Relaxed point defects in CsCuHfSe3 (Cmcm)

Each is one defect in a periodic cell, named by the atoms that it adds and removes. Nearby atoms may have rearranged, and its site needn't be the most stable one. Unless it was free, the lattice is the bulk crystal's, which may come from another functional.

Se in place of one Hf atom (Cs8Cu8Hf7Se25, charge -4), loosely relaxed in r2SCAN:
48
Lattice="5.8537 -8.0571 0 3.9025 0 -10.208 9.7561 8.0571 0" pbc="T T T"
Se 13.742 5.991 -9.937
Se 13.56 -1.799 -9.706
Se 9.811 -1.745 -9.685
Se 6.483 -1.956 -9.558
Se 11.126 6.052 -9.608
Se 9.796 -7.246 -7.761
Cs 7.904 -4.315 -7.66
Cs 11.683 -4.121 -7.733
Cu 17.483 -0.558 -7.697
Cu 13.545 -0.511 -7.686
Se 15.545 0.945 -7.69
Se 11.661 0.979 -7.654
Cu 5.954 -0.574 -7.6
Cu 9.749 -0.511 -7.617
Se 7.827 0.981 -7.647
Cs 13.637 3.906 -7.476
Cs 9.665 3.94 -7.443
Se 5.9 -1.799 -5.558
Se 9.762 -1.773 -5.602
Se 13.629 -1.735 -5.625
Se 11.72 6.311 -5.606
Hf 3.926 0.065 -5.377
Hf 7.81 0.05 -5.223
Hf 11.733 0.065 -5.111
Hf 15.649 0.082 -5.04
Se 7.863 -6.171 -4.656
Se 5.888 1.836 -4.605
Se 13.621 1.899 -4.618
Se 9.743 1.828 -4.528
Se 15.579 -0.704 -2.695
Se 3.938 -0.856 -2.619
Se 7.796 -0.937 -2.577
Se 11.679 -0.895 -2.6
Cu 1.979 0.649 -2.574
Cu 13.547 0.631 -2.594
Cs 9.834 -3.916 -2.547
Cu 9.727 0.535 -2.495
Cu 5.911 0.592 -2.527
Cs 5.836 -4.013 -2.392
Cs 7.891 4.3 -2.387
Cs 11.632 4.316 -2.365
Se 13.485 1.885 -0.554
Se 8.004 -6.128 -0.548
Se 9.691 1.809 -0.486
Se 5.936 1.85 -0.498
Hf 3.896 0.132 -0.222
Hf 7.819 -0.018 -0.062
Hf 11.744 0.132 -0.033

Se in place of one Hf atom (Cs8Cu8Hf7Se25, charge -3, atomic moments summing to 0.7 μB), loosely relaxed in r2SCAN:
48
Lattice="5.8537 -8.0571 0 3.9025 0 -10.208 9.7561 8.0571 0" pbc="T T T"
Se 13.715 6.255 -10.152
Se 13.584 -1.778 -9.693
Se 9.788 -1.745 -9.666
Se 6.4 -1.938 -9.557
Se 11.175 6.084 -9.6
Cs 11.681 -4.127 -7.731
Cu 17.515 -0.552 -7.669
Cu 13.566 -0.501 -7.665
Se 3.945 0.817 -7.715
Se 15.568 0.945 -7.67
Cs 7.905 -4.292 -7.617
Cu 5.945 -0.571 -7.584
Cu 9.771 -0.506 -7.606
Se 7.825 0.966 -7.638
Se 11.678 0.99 -7.648
Cs 13.657 3.968 -7.62
Cs 9.669 3.928 -7.462
Se 5.892 -1.818 -5.551
Se 9.768 -1.78 -5.593
Se 13.618 -1.752 -5.622
Se 11.722 6.279 -5.602
Hf 3.927 0.048 -5.33
Hf 7.812 0.034 -5.205
Hf 11.732 0.062 -5.121
Hf 15.644 0.052 -5.075
Se 7.841 -6.214 -4.623
Se 5.877 1.82 -4.586
Se 13.638 1.881 -4.621
Se 9.738 1.821 -4.526
Se 15.576 -0.782 -2.685
Se 3.938 -0.878 -2.581
Se 7.8 -0.926 -2.555
Se 11.691 -0.879 -2.574
Cu 1.965 0.594 -2.556
Cu 13.591 0.629 -2.577
Cs 9.813 -3.913 -2.547
Cu 9.737 0.546 -2.483
Cu 5.899 0.588 -2.508
Cs 7.831 4.231 -2.478
Cs 11.66 4.231 -2.453
Cs 5.844 -4.006 -2.406
Se 7.987 -6.148 -0.545
Se 9.683 1.827 -0.474
Se 5.936 1.856 -0.481
Se 13.494 1.893 -0.537
Hf 3.905 0.162 -0.199
Hf 11.737 0.167 -0.056
Hf 7.806 -0.033 -0.042

Cs in place of one Se atom (Cs9Cu8Hf8Se23, charge +3), relaxed in r2SCAN:
48
Lattice="5.8537 -8.0571 0 3.9025 0 -10.208 9.7561 8.0571 0" pbc="T T T"
Hf 11.72 0.064 -10.169
Hf 7.833 0.083 -9.97
Se 11.747 6.293 -9.78
Se 9.742 -1.737 -9.654
Se 13.685 -1.733 -9.72
Se 5.778 -1.701 -9.618
Cu 16.927 -0.853 -7.765
Se 15.626 1.071 -7.767
Cs 9.777 -6.923 -7.661
Cs 11.815 -3.79 -7.658
Cu 13.718 -0.483 -7.675
Se 11.719 0.957 -7.659
Cs 9.783 3.929 -7.668
Cs 13.618 3.994 -7.677
Cs 7.709 -3.894 -7.628
Cu 6.463 -0.821 -7.56
Cu 9.717 -0.473 -7.629
Se 7.793 1.074 -7.553
Se 11.774 6.353 -5.704
Se 9.747 -1.745 -5.593
Se 13.692 -1.728 -5.645
Se 5.801 -1.757 -5.546
Hf 15.599 0.088 -5.352
Hf 11.719 0.063 -5.152
Hf 7.843 0.006 -4.936
Se 7.902 -6.311 -4.63
Hf 3.907 -0.157 -4.584
Se 5.752 1.728 -4.587
Se 9.746 1.818 -4.586
Se 13.693 1.828 -4.636
Se 9.784 7.048 -2.813
Cs 5.904 -3.975 -2.578
Se 11.716 -0.916 -2.619
Cu 13.665 0.54 -2.626
Cu 9.763 0.556 -2.554
Cs 11.732 4.038 -2.562
Cs 7.764 4.074 -2.584
Cs 9.746 -3.926 -2.504
Se 7.799 -0.911 -2.492
Cu 5.85 0.547 -2.486
Cu 1.963 0.551 -2.55
Se 3.887 -1.009 -2.294
Se 7.721 -6.317 -0.471
Hf 15.601 -0.156 -0.526
Se 13.765 1.734 -0.527
Se 5.827 1.824 -0.473
Se 9.771 1.824 -0.528
Hf 11.686 0.007 -0.178

Cu in place of one Se atom (Cs8Cu9Hf8Se23, charge +1), loosely relaxed in r2SCAN:
48
Lattice="5.8537 -8.0571 0 3.9025 0 -10.208 9.7561 8.0571 0" pbc="T T T"
Hf 11.71 0.035 -10.185
Hf 7.806 0.005 -10.06
Se 5.859 -1.789 -9.692
Se 9.761 -1.781 -9.696
Se 13.66 -1.773 -9.708
Se 11.715 6.281 -9.705
Cs 11.689 -4.091 -7.665
Cu 5.967 -0.579 -7.661
Cu 17.471 -0.568 -7.655
Cu 9.748 -0.519 -7.661
Cu 13.685 -0.52 -7.658
Cu 3.921 0.735 -7.655
Se 11.717 0.944 -7.659
Se 15.637 0.964 -7.697
Cs 9.755 3.964 -7.678
Cs 7.845 -4.122 -7.628
Se 7.789 0.96 -7.621
Cs 13.663 3.999 -7.645
Se 5.861 -1.775 -5.61
Se 9.758 -1.767 -5.607
Se 13.659 -1.777 -5.621
Se 11.711 6.278 -5.618
Hf 15.611 0.01 -5.255
Hf 11.711 0.037 -5.129
Hf 7.813 -0.013 -5.022
Hf 3.908 -0.054 -4.898
Se 5.804 1.789 -4.661
Se 7.844 -6.288 -4.637
Se 9.748 1.808 -4.601
Se 13.678 1.79 -4.595
Cs 5.873 -3.954 -2.563
Se 11.719 -0.911 -2.576
Cu 1.959 0.553 -2.552
Cu 5.834 0.558 -2.599
Cu 9.764 0.553 -2.555
Se 9.768 7.107 -2.616
Cs 9.753 -3.94 -2.541
Se 3.897 -0.946 -2.491
Se 7.798 -0.909 -2.536
Cu 13.688 0.554 -2.525
Cs 7.793 4.094 -2.549
Cs 11.723 4.088 -2.544
Se 7.771 -6.29 -0.467
Se 5.839 1.788 -0.522
Se 9.771 1.805 -0.509
Se 13.716 1.779 -0.457
Hf 15.61 -0.055 -0.208
Hf 11.707 -0.016 -0.084

Cu in place of one Hf atom (Cs8Cu9Hf7Se24, charge -3), loosely relaxed in r2SCAN:
48
Lattice="5.8537 -8.0571 0 3.9025 0 -10.208 9.7561 8.0571 0" pbc="T T T"
Cu 9.803 -7.946 -10.199
Hf 15.762 -0.011 -10.094
Se 5.888 -1.798 -9.676
Se 9.751 -1.767 -9.709
Se 13.63 -1.796 -9.732
Se 11.563 6.14 -9.675
Cs 13.658 3.993 -7.756
Se 9.775 -7.185 -7.683
Cs 7.806 -4.144 -7.748
Cs 11.694 -4.135 -7.702
Cu 13.625 -0.557 -7.69
Cu 17.537 -0.586 -7.666
Cs 9.714 3.947 -7.659
Cu 5.919 -0.584 -7.588
Cu 9.77 -0.54 -7.645
Se 7.809 0.923 -7.645
Se 11.709 0.926 -7.648
Se 15.605 0.911 -7.638
Se 5.863 -1.84 -5.564
Se 9.76 -1.809 -5.613
Se 13.655 -1.794 -5.61
Se 11.703 6.248 -5.593
Hf 3.895 0.019 -5.298
Hf 7.793 0.004 -5.164
Hf 11.723 -0.01 -5.047
Hf 15.623 -0.028 -4.908
Se 13.647 1.828 -4.655
Se 7.81 -6.251 -4.629
Se 5.858 1.791 -4.601
Se 9.751 1.803 -4.603
Cs 9.8 -3.955 -2.557
Se 3.916 -0.913 -2.575
Se 7.811 -0.934 -2.567
Se 11.711 -0.926 -2.571
Cu 9.755 0.535 -2.57
Cu 1.994 0.59 -2.558
Cu 13.603 0.584 -2.626
Cs 5.857 -4.001 -2.46
Cu 5.906 0.555 -2.522
Cs 7.826 4.13 -2.507
Cs 11.709 4.135 -2.469
Se 9.744 7.194 -2.522
Se 7.938 -6.152 -0.535
Se 5.883 1.791 -0.481
Se 9.766 1.762 -0.505
Se 13.627 1.785 -0.53
Hf 3.749 -0.011 -0.108
Hf 7.806 0.001 -0.004

Hf in place of one Se atom (Cs8Cu8Hf9Se23, charge +2), relaxed in r2SCAN:
48
Lattice="5.8537 -8.0571 0 3.9025 0 -10.208 9.7561 8.0571 0" pbc="T T T"
Hf 15.68 0.015 -10.155
Hf 7.437 0.217 -9.977
Hf 12.076 0.301 -9.894
Se 5.779 -1.754 -9.614
Se 13.659 -1.752 -9.634
Se 11.701 6.265 -9.647
Cu 9.721 -0.75 -8.257
Se 9.735 -7.104 -7.67
Cs 7.79 -4.075 -7.65
Cs 11.7 -4.065 -7.606
Cu 5.87 -0.509 -7.565
Cu 13.661 -0.537 -7.554
Cu 17.548 -0.544 -7.596
Se 15.617 0.934 -7.604
Cs 13.649 3.938 -7.595
Cs 9.753 3.958 -7.622
Se 7.856 0.93 -7.549
Se 11.633 0.894 -7.493
Se 9.736 -1.733 -5.758
Se 11.744 6.245 -5.564
Se 5.842 -1.787 -5.55
Se 13.657 -1.837 -5.545
Hf 3.904 0.032 -5.307
Hf 15.598 -0.053 -5.144
Hf 7.829 -0.018 -5.081
Hf 11.678 -0.071 -4.945
Se 5.848 1.797 -4.657
Se 13.631 1.716 -4.589
Se 7.836 -6.359 -4.535
Se 9.745 1.754 -4.525
Cs 5.813 -4.167 -2.898
Cu 5.828 0.412 -2.828
Cs 9.787 -4.024 -2.565
Cs 11.707 4.111 -2.625
Se 11.69 -0.971 -2.467
Cu 13.638 0.516 -2.518
Cu 9.804 0.589 -2.457
Cs 7.794 4.066 -2.489
Se 9.765 7.12 -2.526
Se 7.864 -0.973 -2.429
Cu 1.965 0.565 -2.417
Se 3.879 -1.019 -2.272
Hf 5.936 -1.29 -0.702
Se 7.61 -6.078 -0.493
Se 5.865 1.427 -0.55
Se 13.653 1.831 -0.505
Se 9.982 1.972 -0.497
Hf 15.521 0.003 -0.1

Hf in place of one Se atom (Cs8Cu8Hf9Se23, charge +4), loosely relaxed in r2SCAN:
48
Lattice="5.8537 -8.0571 0 3.9025 0 -10.208 9.7561 8.0571 0" pbc="T T T"
Hf 15.727 -0.021 -10.111
Hf 7.304 0.238 -9.953
Hf 12.192 0.227 -9.843
Se 13.731 -1.792 -9.594
Se 5.758 -1.741 -9.601
Se 11.718 6.233 -9.643
Cu 9.736 -0.697 -8.353
Se 9.741 -7.085 -7.714
Cs 7.787 -4.074 -7.636
Cs 11.696 -4.022 -7.602
Cu 17.556 -0.543 -7.617
Se 15.63 0.931 -7.606
Se 7.862 0.975 -7.591
Cu 5.893 -0.505 -7.536
Cu 13.678 -0.547 -7.519
Se 11.649 0.888 -7.504
Cs 13.67 3.928 -7.547
Cs 9.797 3.957 -7.505
Se 9.708 -1.707 -5.784
Se 11.778 6.284 -5.556
Se 13.665 -1.842 -5.528
Se 5.852 -1.733 -5.498
Hf 3.895 0.09 -5.363
Hf 7.839 0.034 -5.191
Hf 15.601 -0.058 -5.141
Hf 11.688 -0.093 -4.918
Se 5.862 1.833 -4.687
Se 13.618 1.697 -4.59
Se 7.831 -6.35 -4.529
Se 9.742 1.725 -4.477
Cs 5.785 -4.176 -2.913
Cu 5.846 0.367 -2.936
Cs 9.79 -4.01 -2.645
Cs 11.683 4.095 -2.624
Se 11.709 -1.007 -2.455
Cu 13.635 0.505 -2.516
Cs 7.791 4.05 -2.497
Se 9.753 7.102 -2.53
Cu 9.855 0.525 -2.442
Cu 1.873 0.576 -2.431
Se 3.836 -0.996 -2.26
Se 7.862 -1.016 -2.307
Hf 5.865 -1.149 -0.777
Se 5.872 1.39 -0.562
Se 7.615 -6.069 -0.497
Se 13.641 1.82 -0.505
Se 9.935 1.917 -0.471
Hf 15.464 -0.018 -0.113

Hf in place of one Se atom (Cs8Cu8Hf9Se23, charge +6), loosely relaxed in r2SCAN:
48
Lattice="5.8537 -8.0571 0 3.9025 0 -10.208 9.7561 8.0571 0" pbc="T T T"
Hf 11.733 0.113 -10.103
Se 13.546 -1.74 -9.764
Se 11.607 6.24 -9.742
Se 9.587 -1.743 -9.638
Se 5.77 -1.591 -9.411
Cs 11.719 -3.807 -7.662
Cu 17.106 -0.704 -7.729
Cu 13.57 -0.53 -7.694
Hf 5.679 0.318 -7.671
Se 15.493 0.974 -7.734
Se 8.003 1.107 -7.665
Se 11.737 1.071 -7.658
Cs 13.643 3.992 -7.693
Cs 9.74 4.052 -7.706
Cs 7.97 -4.542 -7.602
Cu 10.194 -0.628 -7.63
Cu 7.894 -1.335 -7.343
Se 5.797 -1.623 -5.898
Se 11.657 6.305 -5.679
Se 9.6 -1.77 -5.595
Se 13.565 -1.724 -5.624
Hf 15.46 0.046 -5.318
Hf 11.694 0.122 -5.073
Se 5.537 1.701 -5.08
Hf 7.837 0.077 -4.862
Hf 3.585 -0.08 -4.751
Se 13.616 1.845 -4.6
Se 9.662 1.877 -4.625
Se 7.706 -6.31 -4.447
Cu 5.679 0.602 -2.73
Se 9.713 7.125 -2.665
Se 11.604 -0.902 -2.621
Cu 9.686 0.61 -2.587
Cu 13.555 0.553 -2.599
Cs 7.697 4.136 -2.646
Cs 5.809 -3.947 -2.508
Cs 9.641 -3.883 -2.54
Se 7.65 -0.809 -2.516
Cs 11.629 4.09 -2.518
Se 3.8 -0.959 -2.423
Cu 1.882 0.571 -2.274
Se 5.784 1.866 -0.637
Se 13.616 1.745 -0.509
Se 9.693 1.845 -0.543
Hf 15.334 -0.164 -0.349
Hf 11.592 0.017 -0.136
Se 7.512 -6.356 -0.024
Hf 4.005 0.139 -0.044

Hf in place of one Se atom (Cs8Cu8Hf9Se23, charge +3, atomic moments summing to 0.8 μB), loosely relaxed in r2SCAN:
48
Lattice="5.8537 -8.0571 0 3.9025 0 -10.208 9.7561 8.0571 0" pbc="T T T"
Hf 15.698 -0.011 -10.129
Hf 7.388 0.245 -9.979
Hf 12.115 0.245 -9.878
Se 13.69 -1.778 -9.616
Se 5.789 -1.73 -9.618
Se 11.718 6.257 -9.642
Cu 9.713 -0.727 -8.279
Se 9.733 -7.088 -7.692
Cs 7.787 -4.079 -7.646
Cs 11.7 -4.038 -7.597
Cu 5.889 -0.49 -7.56
Cu 17.552 -0.543 -7.599
Se 15.62 0.925 -7.6
Se 7.854 0.981 -7.578
Cs 13.666 3.932 -7.578
Cu 13.66 -0.547 -7.541
Se 11.642 0.896 -7.509
Cs 9.783 3.955 -7.542
Se 9.717 -1.733 -5.761
Se 11.77 6.265 -5.553
Se 5.852 -1.753 -5.54
Se 13.659 -1.842 -5.537
Hf 3.904 0.067 -5.34
Hf 7.833 0.016 -5.164
Hf 15.6 -0.063 -5.143
Hf 11.681 -0.084 -4.926
Se 5.858 1.821 -4.673
Se 13.624 1.702 -4.595
Se 7.834 -6.364 -4.523
Se 9.741 1.73 -4.482
Cs 5.791 -4.167 -2.924
Cu 5.864 0.38 -2.895
Cs 9.783 -4.009 -2.611
Cs 11.69 4.103 -2.618
Se 11.712 -1.005 -2.461
Cu 13.632 0.511 -2.519
Cs 7.794 4.048 -2.484
Se 9.75 7.106 -2.525
Se 7.863 -1.006 -2.366
Cu 9.844 0.527 -2.436
Cu 1.899 0.566 -2.41
Se 3.864 -0.981 -2.279
Hf 5.89 -1.215 -0.721
Se 5.877 1.423 -0.561
Se 7.608 -6.064 -0.491
Se 13.641 1.822 -0.505
Se 9.95 1.927 -0.476
Hf 15.496 0.002 -0.116

Hf in place of one Se atom (Cs8Cu8Hf9Se23, charge +5, atomic moments summing to 0.5 μB), loosely relaxed in r2SCAN:
48
Lattice="5.8537 -8.0571 0 3.9025 0 -10.208 9.7561 8.0571 0" pbc="T T T"
Hf 11.685 0.079 -10.091
Se 13.534 -1.751 -9.752
Se 5.699 -1.663 -9.565
Se 9.529 -1.705 -9.61
Se 11.645 6.36 -9.627
Cs 7.96 -4.518 -7.671
Cs 11.676 -3.906 -7.672
Cu 13.663 -0.523 -7.704
Hf 5.397 -0.06 -7.658
Se 15.692 0.838 -7.723
Se 7.673 1.107 -7.687
Cs 13.696 3.892 -7.693
Cs 9.739 4.033 -7.708
Cu 10.219 -0.64 -7.619
Se 11.756 1.054 -7.65
Cu 12.215 7.645 -7.643
Cu 7.917 -1.262 -7.266
Se 5.878 -1.763 -5.831
Se 11.692 6.327 -5.697
Se 9.626 -1.747 -5.576
Se 13.547 -1.744 -5.639
Hf 15.433 0.028 -5.299
Hf 11.67 0.095 -5.081
Se 5.598 1.7 -4.878
Hf 3.539 0.037 -4.788
Hf 7.802 0.109 -4.832
Se 13.597 1.835 -4.632
Se 9.663 1.868 -4.623
Se 7.638 -6.242 -4.474
Cu 5.653 0.576 -2.682
Se 9.664 7.116 -2.687
Se 11.598 -0.915 -2.601
Cu 9.697 0.617 -2.569
Cu 13.55 0.554 -2.624
Cs 7.681 4.137 -2.57
Cs 11.588 4.109 -2.572
Cs 5.764 -3.91 -2.516
Cs 9.621 -3.912 -2.543
Se 7.664 -0.83 -2.496
Se 3.758 -0.947 -2.449
Cu 1.835 0.581 -2.361
Se 13.526 1.816 -0.583
Se 5.769 1.857 -0.598
Se 9.665 1.836 -0.514
Hf 15.31 -0.04 -0.366
Se 7.532 -6.3 -0.244
Hf 11.565 0.031 -0.134
Hf 3.913 0.189 -0.073

Hf in place of one Cs atom (Cs7Cu8Hf9Se24, charge +3), loosely relaxed in r2SCAN:
48
Lattice="5.8537 -8.0571 0 3.9025 0 -10.208 9.7561 8.0571 0" pbc="T T T"
Hf 7.824 -0.147 -10.132
Hf 4.057 0.043 -10.086
Se 5.814 -1.894 -9.722
Se 9.805 -1.9 -9.71
Se 13.809 -1.812 -9.616
Se 11.582 6.241 -9.591
Cs 7.82 -4.179 -7.663
Cs 11.956 -4.196 -7.672
Hf 15.598 -1.689 -7.663
Cu 5.938 -0.668 -7.681
Cu 9.729 -0.689 -7.65
Cu 13.182 -0.47 -7.702
Se 7.843 0.813 -7.66
Se 15.598 0.796 -7.663
Se 11.452 1.031 -7.706
Cs 13.519 3.845 -7.655
Se 4.11 0.979 -7.625
Cu 12.22 7.466 -7.618
Se 13.773 -1.794 -5.743
Se 11.545 6.21 -5.702
Se 5.812 -1.887 -5.617
Se 9.803 -1.895 -5.601
Hf 11.539 0.067 -5.263
Hf 7.801 -0.143 -5.168
Hf 4.017 -0.03 -4.986
Hf 15.594 0.095 -4.776
Se 7.835 -6.32 -4.618
Se 5.89 1.691 -4.578
Se 9.678 1.734 -4.624
Se 13.612 1.751 -4.624
Se 11.723 -0.962 -2.655
Cs 5.865 -4.005 -2.556
Se 3.883 -1.026 -2.572
Cu 1.95 0.476 -2.579
Cu 9.746 0.496 -2.563
Cu 13.667 0.54 -2.553
Cs 11.692 4.037 -2.615
Cs 9.771 -4.024 -2.537
Se 7.823 -1.017 -2.544
Cu 5.852 0.426 -2.547
Cs 7.787 4.039 -2.547
Se 9.737 7.078 -2.468
Se 7.874 -6.341 -0.52
Se 5.799 1.708 -0.529
Se 9.727 1.751 -0.514
Se 13.717 1.761 -0.49
Hf 11.725 0.108 -0.351
Hf 7.678 -0.005 -0.116

Hf in place of one Cs atom (Cs7Cu8Hf9Se24, charge +2, atomic moments summing to 0.6 μB), loosely relaxed in r2SCAN:
48
Lattice="5.8537 -8.0571 0 3.9025 0 -10.208 9.7561 8.0571 0" pbc="T T T"
Hf 7.822 -0.134 -10.142
Hf 4.031 0.023 -10.089
Se 5.827 -1.889 -9.716
Se 9.794 -1.896 -9.71
Se 13.765 -1.804 -9.624
Se 11.626 6.248 -9.597
Cs 7.817 -4.17 -7.667
Cs 11.955 -4.184 -7.676
Hf 15.599 -1.619 -7.667
Cu 9.73 -0.683 -7.651
Cu 5.924 -0.65 -7.681
Cu 13.157 -0.478 -7.703
Se 7.841 0.819 -7.66
Se 15.588 0.847 -7.665
Se 11.449 1.039 -7.696
Cs 13.519 3.853 -7.655
Se 9.954 -7.058 -7.632
Cu 12.235 7.466 -7.619
Se 13.733 -1.789 -5.739
Se 11.582 6.219 -5.697
Se 5.824 -1.888 -5.626
Se 9.792 -1.892 -5.603
Hf 11.568 0.044 -5.256
Hf 7.8 -0.133 -5.161
Hf 3.999 -0.046 -5.002
Hf 15.591 0.061 -4.808
Se 7.821 -6.315 -4.609
Se 5.881 1.689 -4.577
Se 9.69 1.717 -4.615
Se 13.626 1.764 -4.612
Cs 5.866 -4.005 -2.559
Se 3.882 -1.028 -2.574
Se 11.735 -0.984 -2.645
Cu 1.942 0.466 -2.58
Cu 9.767 0.478 -2.557
Cu 13.668 0.533 -2.553
Cs 7.786 4.026 -2.553
Cs 11.698 4.037 -2.605
Cs 9.773 -4.031 -2.532
Se 7.828 -1.02 -2.543
Cu 5.854 0.419 -2.548
Se 9.732 7.063 -2.476
Se 7.863 -6.35 -0.522
Se 5.815 1.695 -0.527
Se 9.747 1.755 -0.523
Se 13.701 1.769 -0.5
Hf 11.728 0.069 -0.316
Hf 7.702 -0.023 -0.102

Hf in place of one Cu atom (Cs8Cu7Hf9Se24, charge +3), loosely relaxed in r2SCAN:
48
Lattice="5.8537 -8.0571 0 3.9025 0 -10.208 9.7561 8.0571 0" pbc="T T T"
Hf 15.682 -0.019 -10.078
Se 5.846 -1.799 -9.725
Se 13.661 -1.796 -9.737
Se 11.715 6.24 -9.705
Se 9.749 -1.738 -9.631
Se 9.725 -7.123 -7.684
Cs 7.778 -4.142 -7.666
Cu 13.819 -0.626 -7.67
Cu 17.554 -0.554 -7.664
Hf 9.752 -0.186 -7.659
Se 11.928 0.983 -7.679
Cs 9.75 4.013 -7.658
Cs 13.69 3.991 -7.685
Cs 11.683 -4.084 -7.627
Cu 5.679 -0.639 -7.64
Se 15.636 0.934 -7.643
Se 7.57 0.978 -7.639
Se 9.742 -1.742 -5.686
Se 5.842 -1.798 -5.567
Se 13.665 -1.8 -5.594
Se 11.699 6.24 -5.627
Hf 3.823 -0.017 -5.253
Hf 15.642 -0.023 -5.065
Hf 11.865 0.005 -4.87
Hf 7.601 0.063 -4.947
Se 9.748 1.713 -4.735
Se 7.802 -6.278 -4.591
Se 13.698 1.808 -4.603
Se 5.778 1.798 -4.527
Cu 9.731 0.525 -2.659
Se 7.805 -0.977 -2.554
Se 3.906 -0.932 -2.597
Cu 13.67 0.539 -2.568
Cs 7.819 4.087 -2.565
Cs 11.71 4.106 -2.603
Se 9.761 7.115 -2.558
Cs 5.84 -3.967 -2.54
Cs 9.772 -3.977 -2.518
Se 11.713 -0.944 -2.515
Cu 1.951 0.544 -2.543
Cu 5.893 0.533 -2.445
Se 9.831 1.8 -0.587
Se 7.767 -6.241 -0.509
Se 13.659 1.772 -0.52
Se 5.856 1.72 -0.37
Hf 3.74 0.003 -0.243
Hf 8.006 0.071 -0.163
Hf 15.582 -0.026 -0.057

One Cs vacancy (Cs15Cu16Hf16Se48, charge -1), relaxed in r2SCAN:
95
Lattice="7.8049 0 -10.208 -7.8049 0 -10.208 0 16.1142 0" pbc="T T T"
Hf 0.006 0.021 -20.401
Se 0.003 6.22 -19.931
Se 0.001 0.96 -17.861
Cu 0.001 7.445 -17.863
Se -1.917 8.928 -17.863
Se 1.915 8.935 -17.863
Cu -1.95 15.608 -17.862
Cu 1.945 15.608 -17.862
Se 0.006 6.221 -15.794
Se -1.929 14.357 -15.811
Se 1.943 14.357 -15.813
Hf -3.882 0.003 -15.313
Hf 0.006 0.021 -15.319
Hf 3.892 0.005 -15.313
Hf -1.937 8.04 -15.321
Hf 1.945 8.042 -15.323
Se -1.951 1.826 -14.806
Se 1.96 1.83 -14.804
Se -3.894 9.835 -14.806
Se 0.002 9.822 -14.822
Se 3.899 9.837 -14.804
Cu -5.851 0.581 -12.76
Cu -1.949 0.58 -12.754
Cu 1.954 0.58 -12.754
Cs -3.9 4.099 -12.756
Cs 3.905 4.1 -12.758
Se -1.948 7.118 -12.753
Se 1.954 7.119 -12.755
Cu -3.9 8.573 -12.759
Cu 0.002 8.578 -12.767
Cu 3.905 8.576 -12.758
Cs -1.944 12.161 -12.793
Cs 1.95 12.161 -12.791
Se -3.899 15.218 -12.755
Se 0.003 15.219 -12.758
Se 3.906 15.218 -12.757
Cs 0.007 4.099 -12.736
Cs -5.855 12.16 -12.724
Cs 5.862 12.161 -12.723
Se -5.843 1.83 -10.709
Se -1.939 1.804 -10.691
Se 1.953 1.801 -10.69
Se 5.856 1.826 -10.707
Se -3.903 9.837 -10.714
Se 0.005 9.844 -10.718
Se 3.914 9.836 -10.711
Hf -3.913 0.006 -10.198
Hf 3.923 0.002 -10.199
Hf -5.861 8.041 -10.196
Hf 5.867 8.04 -10.197
Hf -1.953 8.052 -10.209
Hf 1.96 8.051 -10.21
Hf 0.005 16.107 -10.204
Se -3.892 6.245 -9.706
Se 3.897 6.242 -9.714
Se 0.002 6.266 -9.693
Se -1.961 14.313 -9.709
Se 1.969 14.311 -9.714
Se -5.865 14.357 -9.701
Se 5.874 14.356 -9.702
Se -3.886 0.931 -7.652
Se 0.007 0.898 -7.652
Se 3.888 0.928 -7.652
Cs -5.839 3.955 -7.653
Cs -1.942 3.956 -7.653
Cs 1.95 3.956 -7.654
Cs 5.844 3.953 -7.654
Cu -3.915 7.504 -7.655
Cu 0.002 7.548 -7.655
Cu 3.916 7.481 -7.655
Se -1.969 8.986 -7.655
Se 1.981 8.98 -7.655
Cs -4.174 11.994 -7.655
Cs 0.01 12.002 -7.653
Cs 4.183 11.993 -7.651
Cu 1.955 15.541 -7.653
Cu -1.953 15.552 -7.654
Se -3.89 6.247 -5.603
Se 3.9 6.242 -5.597
Se 0.004 6.266 -5.617
Se -1.957 14.313 -5.597
Se 1.971 14.312 -5.591
Hf -1.952 8.053 -5.101
Hf 1.96 8.05 -5.1
Hf 0.005 16.106 -5.099
Se -1.942 1.804 -4.614
Se 1.95 1.802 -4.615
Se 0.004 9.844 -4.591
Cu -1.949 0.579 -2.551
Cs 0.005 4.099 -2.57
Se -1.949 7.119 -2.557
Se 1.954 7.117 -2.555
Cu 0.003 8.577 -2.543
Se 0.004 15.22 -2.547
Se 0.004 9.821 -0.488
